Relaxed crystal structures

Cs2Ba2O3 (P21/c), relaxed in r2SCAN:
{"group": "P2_1/c", "cell": {"a": 7.442, "b": 7.67, "c": 7.751, "beta": 118.45}, "sites": [["Cs", "4e", 0.1558, 0.155, 0.4131], ["Ba", "4e", 0.3354, 0.6278, 0.5711], ["O", "2a", 0, 0, 0], ["O", "4e", 0.3665, 0.5847, 0.2515]]}
